Relaxed surfaces of Cu3Sn (P4/nmm)

Miller indices refer to the conventional cell with roughly a = 3.5 Å, c = 10.1 Å. A slab's termination, or an adsorbate's site, needn't be the most stable one. Unless it was free, the lattice is the bulk crystal's, which may come from another functional.

A (001) slab (12 Cu and 4 Sn atoms), relaxed in r2SCAN:
16
Lattice="3.5052 0 0 0 3.5052 0 0 0 32.3023" pbc="T T F"
Sn 1.753 0 7.217
Cu 0 0 9.315
Cu 1.753 1.753 9.315
Cu 1.753 0 11.15
Cu 0 1.753 11.168
Cu 0 0 13
Cu 1.753 1.753 13
Sn 0 1.753 15.11
Sn 1.753 0 17.192
Cu 0 0 19.302
Cu 1.753 1.753 19.302
Cu 1.753 0 21.134
Cu 0 1.753 21.152
Cu 0 0 22.987
Cu 1.753 1.753 22.987
Sn 0 1.753 25.085

A (101) slab (24 Cu and 8 Sn atoms), relaxed in r2SCAN:
32
Lattice="3.5052 0 0 0 10.7152 0 0 0 27.081" pbc="T T F"
Cu 0 8.069 7.306
Cu 1.753 9.718 7.876
Sn 0 5.409 8.102
Cu 0 0.69 8.504
Cu 1.753 7.368 8.823
Sn 1.753 2.667 8.927
Cu 0 9.121 9.499
Cu 1.753 0.127 10.113
Cu 0 6.758 10.456
Cu 1.753 8.487 11.127
Sn 0 4.176 11.219
Cu 0 10.215 11.77
Cu 1.753 6.129 12.082
Sn 1.753 1.497 12.414
Cu 0 7.867 12.735
Cu 1.753 9.632 13.417
Cu 0 5.491 13.664
Cu 1.753 7.257 14.346
Sn 0 2.912 14.667
Cu 0 8.995 14.999
Cu 1.753 4.909 15.311
Sn 1.753 0.233 15.862
Cu 0 6.637 15.954
Cu 1.753 8.365 16.625
Cu 0 4.281 16.968
Cu 1.753 6.003 17.582
Sn 0 1.741 18.154
Cu 0 7.756 18.258
Cu 1.753 3.719 18.577
Sn 1.753 9.715 18.979
Cu 0 5.406 19.205
Cu 1.753 7.055 19.775

A (313) slab (60 Cu and 20 Sn atoms), relaxed in r2SCAN:
80
Lattice="10.7152 0 0 -1.1466 11.025 0 0 0 24.8099" pbc="T T F"
Sn 2.99 0.434 7.323
Cu 10.291 0.508 7.297
Cu 1.18 2.339 7.281
Cu 8.031 0.851 8.188
Cu 9.668 2.694 8.23
Sn 5.297 4.609 8.157
Cu 0.649 4.501 8.343
Cu 7.362 6.319 8.256
Cu 9.062 8.14 8.25
Cu 0.016 9.925 8.28
Sn 2.638 6.197 8.351
Sn 5.457 1.197 8.952
Cu 7.366 3.063 9.105
Cu 6.827 8.518 9.142
Cu 9.107 4.869 9.224
Cu 0.107 6.713 9.237
Cu 1.841 8.56 9.179
Sn 2.708 3.041 9.299
Cu 8.49 10.319 9.267
Cu 0.672 1.172 9.39
Sn 4.321 8.802 9.895
Cu 6.157 10.66 10.187
Cu 9.061 1.498 10.332
Cu 6.776 5.143 10.286
Cu 8.505 7.004 10.321
Cu 0.093 3.346 10.418
Cu -0.481 8.83 10.401
Sn 1.476 10.817 10.525
Sn 4.182 5.524 11.031
Cu 6.137 7.349 11.238
Cu 6.709 1.813 11.266
Cu 8.467 3.664 11.356
Cu -0.511 5.522 11.421
Cu 7.897 9.171 11.377
Cu -1.086 11.007 11.468
Sn 1.451 7.351 11.651
Sn 4.13 2.133 12.074
Cu 6.101 3.987 12.322
Cu 5.51 9.5 12.293
Cu 8.407 0.298 12.383
Cu 7.863 5.852 12.426
Cu 10.17 2.163 12.488
Cu 9.614 7.675 12.517
Sn 1.426 4.016 12.736
Sn 2.957 9.824 13.159
Cu 5.495 6.168 13.342
Cu 6.066 0.628 13.389
Cu 7.227 8.004 13.433
Cu 7.804 2.486 13.454
Cu 9.561 4.337 13.544
Cu 8.987 9.826 13.572
Sn 1.373 0.626 13.779
Sn 2.933 6.358 14.285
Cu 5.462 2.804 14.392
Cu 4.89 8.344 14.409
Cu 9.494 1.007 14.524
Cu 7.21 4.652 14.478
Cu 6.619 10.171 14.489
Cu 8.967 6.515 14.623
Sn 0.088 8.373 14.915
Cu 4.884 4.978 15.42
Sn 2.847 3.109 15.511
Cu 6.634 6.856 15.543
Cu 7.163 1.28 15.585
Cu 2.568 8.615 15.631
Cu 4.302 10.461 15.573
Cu 8.905 3.087 15.705
Cu 8.297 8.656 15.668
Sn 0.098 4.953 15.858
Cu 4.906 1.649 16.467
Cu 4.392 7.25 16.53
Sn 1.77 10.978 16.459
Cu 6.602 3.456 16.58
Cu 8.24 5.299 16.622
Cu 6.062 9.035 16.559
Cu 7.762 10.856 16.554
Sn 0.258 1.541 16.653
Cu 4.376 3.811 17.529
Cu 5.979 5.642 17.513
Sn 2.565 5.716 17.487

A (113) slab (36 Cu and 12 Sn atoms), relaxed in r2SCAN:
48
Lattice="4.9571 0 0 2.4786 12.5626 0 0 0 24.9472" pbc="T T F"
Sn 3.688 4.413 7.181
Cu 4.935 6.847 7.468
Cu 2.461 6.85 7.468
Cu 3.699 9.012 7.565
Cu 6.178 8.992 7.57
Cu 2.444 11.134 7.687
Cu 4.964 11.133 7.687
Sn 3.706 0.931 8.085
Sn 1.221 2.999 8.858
Cu 2.456 5.307 9.403
Cu 4.927 5.304 9.402
Cu 6.173 7.503 9.539
Cu 3.695 7.498 9.553
Cu 2.459 9.711 9.696
Cu 4.93 9.708 9.696
Sn 3.707 12.171 9.791
Sn 3.727 1.358 11.12
Cu 2.461 3.757 11.306
Cu 4.973 3.758 11.31
Cu 1.225 5.973 11.502
Cu 3.704 5.975 11.522
Cu 2.456 8.164 11.634
Cu 4.944 8.163 11.635
Sn 6.18 10.519 12.041
Sn 3.735 12.498 12.906
Cu 2.492 2.292 13.313
Cu 4.98 2.291 13.313
Cu 1.254 4.482 13.446
Cu 3.732 4.48 13.425
Cu 2.463 6.697 13.638
Cu 4.975 6.698 13.641
Sn 3.709 9.097 13.828
Sn 6.207 10.847 15.156
Cu 2.505 0.746 15.252
Cu 4.977 0.744 15.251
Cu 1.263 2.952 15.408
Cu 3.741 2.957 15.394
Cu 4.979 5.147 15.544
Cu 2.509 5.151 15.546
Sn 6.215 7.456 16.09
Sn 3.729 9.523 16.862
Cu 2.513 11.883 17.26
Cu 4.95 11.884 17.261
Cu 3.737 1.443 17.383
Cu 1.257 1.463 17.377
Cu 2.501 3.607 17.479
Cu 4.975 3.604 17.479
Sn 3.747 6.041 17.766

A (112) slab (30 Cu and 10 Sn atoms), relaxed in r2SCAN:
40
Lattice="4.9571 0 0 0 11.2739 0 0 0 24.1645" pbc="T T F"
Sn 1.239 3.075 7.438
Cu 0.027 0.664 7.468
Cu 2.451 0.664 7.468
Cu 1.239 9.8 7.702
Cu 3.718 9.826 7.7
Cu 2.482 7.674 7.949
Cu 4.953 7.674 7.949
Sn 3.718 5.261 7.952
Sn 3.718 2.048 9.34
Cu 2.484 10.849 9.677
Cu 4.951 10.849 9.677
Cu 1.239 8.634 9.891
Cu 3.718 8.641 9.91
Cu 2.484 6.425 10.101
Cu 4.952 6.425 10.101
Sn 1.239 4.044 10.268
Sn 1.239 0.798 11.801
Cu 0.004 9.653 11.847
Cu 2.474 9.653 11.847
Cu 1.239 7.462 12.082
Cu 3.718 7.457 12.082
Cu 2.483 5.266 12.317
Cu 4.953 5.266 12.317
Sn 3.718 2.847 12.364
Sn 3.718 10.875 13.896
Cu 0.005 8.494 14.064
Cu 2.473 8.494 14.064
Cu 1.239 6.278 14.255
Cu 3.718 6.285 14.274
Cu 0.006 4.07 14.487
Cu 2.473 4.07 14.487
Sn 1.239 1.598 14.825
Cu 0.004 7.246 16.215
Cu 2.475 7.246 16.215
Sn 1.239 9.658 16.213
Cu 1.239 5.094 16.465
Cu 3.718 5.119 16.462
Sn 3.718 0.57 16.727
Cu 2.506 2.982 16.696
Cu 4.93 2.982 16.696

A (215) slab (54 Cu and 18 Sn atoms), relaxed in r2SCAN:
72
Lattice="7.8379 0 0 0 12.8047 0 0 0 25.036" pbc="T T F"
Sn 2.337 5.731 7.333
Cu 0.737 0.811 7.476
Cu 1.523 3.153 7.493
Cu 3.09 1.296 7.907
Sn 1.872 9.027 7.902
Cu 2.281 11.725 7.879
Cu 3.896 3.649 8.036
Cu 4.651 12.292 8.368
Cu 5.472 1.811 8.487
Sn 7.232 6.867 8.498
Cu 6.27 4.2 8.59
Sn 5.971 10.127 8.994
Cu 6.947 12.713 9.083
Cu 7.761 2.311 9.182
Cu 0.762 4.702 9.242
Cu 0.64 10.831 9.501
Cu 1.524 0.401 9.743
Sn 3.951 7.769 9.665
Cu 2.325 2.788 9.797
Cu 3.148 5.2 9.829
Cu 3.933 0.908 10.28
Cu 4.724 3.301 10.358
Cu 5.509 5.727 10.363
Sn 3.237 11.156 10.353
Sn 0.724 8.666 10.911
Cu 6.249 1.415 10.968
Cu 7.038 3.825 11.008
Cu 7.811 6.191 11.084
Cu 0.773 1.907 11.573
Cu 1.572 4.298 11.605
Cu 2.373 6.687 11.662
Sn 7.768 12.166 11.745
Cu 3.156 2.381 12.114
Cu 3.948 4.78 12.192
Cu 4.704 7.183 12.228
Sn 5.525 9.773 12.152
Cu 5.485 2.892 12.808
Cu 6.241 5.295 12.844
Sn 4.665 0.302 12.884
Cu 7.034 7.694 12.922
Sn 2.421 10.713 13.291
Cu 7.817 3.388 13.374
Cu 0.779 5.777 13.431
Cu 1.579 8.168 13.463
Cu 2.378 3.885 13.952
Cu 3.151 6.25 14.028
Sn 1.627 1.409 14.125
Cu 3.94 8.66 14.068
Cu 4.68 4.348 14.673
Cu 5.466 6.774 14.678
Sn 6.953 11.724 14.683
Cu 6.256 9.167 14.756
Cu 7.041 4.875 15.207
Cu 0.026 7.287 15.239
Cu 0.828 9.674 15.293
Sn 6.238 2.306 15.371
Cu 1.711 12.048 15.535
Cu 1.589 5.373 15.794
Cu 2.428 7.764 15.854
Cu 3.242 10.167 15.953
Sn 4.218 12.753 16.042
Cu 3.92 5.875 16.446
Sn 2.957 3.208 16.538
Cu 4.717 8.265 16.549
Cu 5.538 10.587 16.668
Cu 6.293 6.426 17
Sn 0.479 1.048 17.134
Cu 7.099 8.779 17.129
Cu 0.07 11.154 17.157
Cu 0.828 6.922 17.543
Cu 1.614 9.264 17.56
Sn 0.015 4.344 17.703

A (213) slab (48 Cu and 16 Sn atoms), relaxed in r2SCAN:
64
Lattice="7.8379 0 0 -1.5676 11.1644 0 0 0 25.0763" pbc="T T F"
Cu 6.373 3.349 7.277
Cu 0.074 1.427 7.41
Sn -0.637 5.912 7.632
Cu 0.037 10.631 7.66
Sn 1.549 8.428 7.797
Cu 0.853 3.707 7.937
Cu 2.387 1.768 8.043
Cu 2.363 10.993 8.114
Cu 4.742 2.101 8.638
Cu 3.19 4.046 8.557
Cu 6.308 0.174 8.745
Sn 6.072 9.025 8.683
Sn 4.018 6.654 8.852
Cu 5.499 4.479 9.237
Cu 7.048 2.484 9.448
Cu 0.747 0.509 9.627
Cu 0.005 4.849 10.001
Cu 1.59 2.867 10.15
Cu 3.159 0.864 10.256
Sn 3.223 9.801 10.306
Sn 0.681 7.415 10.432
Cu 2.378 5.224 10.593
Cu 3.952 3.196 10.783
Cu 5.516 1.183 10.932
Cu 4.701 5.585 11.303
Cu 6.276 3.578 11.506
Cu -0.008 1.601 11.691
Sn 5.547 8.164 11.675
Sn 0.007 10.553 11.921
Cu -0.81 5.934 12.084
Cu 0.787 3.952 12.231
Cu 2.349 1.953 12.375
Cu 1.57 6.301 12.701
Cu 3.132 4.301 12.845
Cu 4.729 2.319 12.993
Sn 2.345 8.865 13.155
Sn 6.21 0.09 13.402
Cu 3.927 6.653 13.385
Cu 5.481 4.675 13.57
Cu 7.056 2.669 13.773
Cu 6.241 7.071 14.145
Cu -0.033 5.058 14.293
Cu 1.541 3.03 14.484
Sn 3.238 0.838 14.645
Cu 0.76 7.39 14.821
Sn -0.871 9.617 14.771
Cu 2.329 5.387 14.926
Cu 3.914 3.405 15.075
Cu 3.172 7.745 15.449
Cu 4.709 5.77 15.629
Cu 6.257 3.775 15.839
Sn -0.099 1.6 16.224
Cu 5.449 8.08 16.332
Cu -0.823 6.153 16.438
Sn 4.117 10.393 16.393
Cu 0.729 4.207 16.519
Cu 1.532 6.486 17.034
Cu -0.011 8.425 16.962
Cu 3.066 4.546 17.139
Sn 0.802 10.991 17.279
Sn 4.556 2.342 17.444
Cu 2.315 8.787 17.417
Cu 3.845 6.826 17.666
Cu 5.384 4.905 17.799

A (314) slab (66 Cu and 22 Sn atoms), relaxed in r2SCAN with the first 34 atoms held:
88
Lattice="11.0845 0 0 -2.2169 11.0538 0 0 0 25.9145" pbc="T T F"
Sn -0.554 7.396 10.866
Sn 1.663 9.882 10.987
Cu 1.108 5.248 11.201
Cu 6.651 5.248 11.201
Cu 2.771 3.333 11.435
Cu 8.313 3.336 11.433
Cu 4.434 1.421 11.667
Cu 9.976 1.421 11.667
Sn 7.205 7.841 11.881
Sn -1.663 10.327 12.003
Cu 3.325 5.692 12.217
Cu 8.868 5.692 12.217
Cu 4.988 3.781 12.449
Cu -0.554 3.777 12.45
Cu 1.108 1.866 12.682
Cu 6.651 1.866 12.682
Sn 3.88 8.285 12.897
Sn 6.096 10.772 13.018
Cu 0 6.137 13.232
Cu 5.542 6.137 13.232
Cu 1.663 4.226 13.464
Cu 7.205 4.222 13.466
Cu 3.325 2.311 13.698
Cu 8.868 2.311 13.698
Sn 0.554 8.73 13.912
Sn 4.988 0.162 14.033
Cu 2.217 6.582 14.248
Cu 7.759 6.582 14.248
Cu 3.88 4.667 14.481
Cu 9.422 4.67 14.48
Cu 0 2.755 14.713
Cu 5.542 2.755 14.713
Sn 8.313 9.174 14.927
Sn 1.663 0.607 15.049
Cu 8.903 3.359 7.285
Cu 10.508 1.46 7.516
Sn 9.584 5.926 7.846
Cu -1.14 10.635 7.843
Cu 0.041 3.764 8.191
Cu 5.581 3.848 8.248
Sn 0.362 8.492 8.233
Cu 1.67 1.916 8.399
Cu 7.197 1.991 8.43
Cu 3.302 0.041 8.665
Cu 8.804 0.073 8.712
Sn 6.158 6.512 8.894
Sn 8.12 8.967 8.901
Cu 2.245 4.232 9.166
Cu 7.763 4.375 9.169
Cu 3.907 2.381 9.335
Cu 9.382 2.403 9.451
Cu 5.544 0.528 9.599
Cu -0.058 0.492 9.701
Sn 2.78 6.883 9.77
Sn 4.873 9.422 9.946
Cu 4.417 4.777 10.165
Cu 9.99 4.784 10.206
Cu 0.558 2.876 10.435
Cu 6.081 2.871 10.429
Cu 7.706 0.95 10.684
Cu 2.216 0.979 10.665
Cu -1.108 7.024 15.249
Cu 4.487 7.053 15.23
Cu 0.551 5.127 15.48
Cu 6.112 5.131 15.486
Cu 2.203 3.219 15.709
Cu 7.776 3.226 15.75
Sn 5.103 9.635 15.968
Sn 9.413 1.12 16.145
Cu 1.167 7.511 16.214
Cu 6.649 7.475 16.316
Cu 2.811 5.6 16.463
Cu 8.286 5.621 16.579
Cu 4.43 3.628 16.746
Cu 9.948 3.771 16.748
Sn 6.035 1.49 17.021
Sn 1.856 10.09 17.014
Cu 3.389 7.93 17.203
Cu 8.891 7.962 17.249
Cu 4.996 6.012 17.484
Cu -0.562 6.087 17.516
Cu 1.067 4.239 17.723
Cu 6.612 4.155 17.666
Sn -1.47 10.565 17.681
Sn 2.609 2.077 18.069
Cu 0.032 8.421 18.071
Cu 1.685 6.543 18.399
Cu 3.29 4.644 18.629
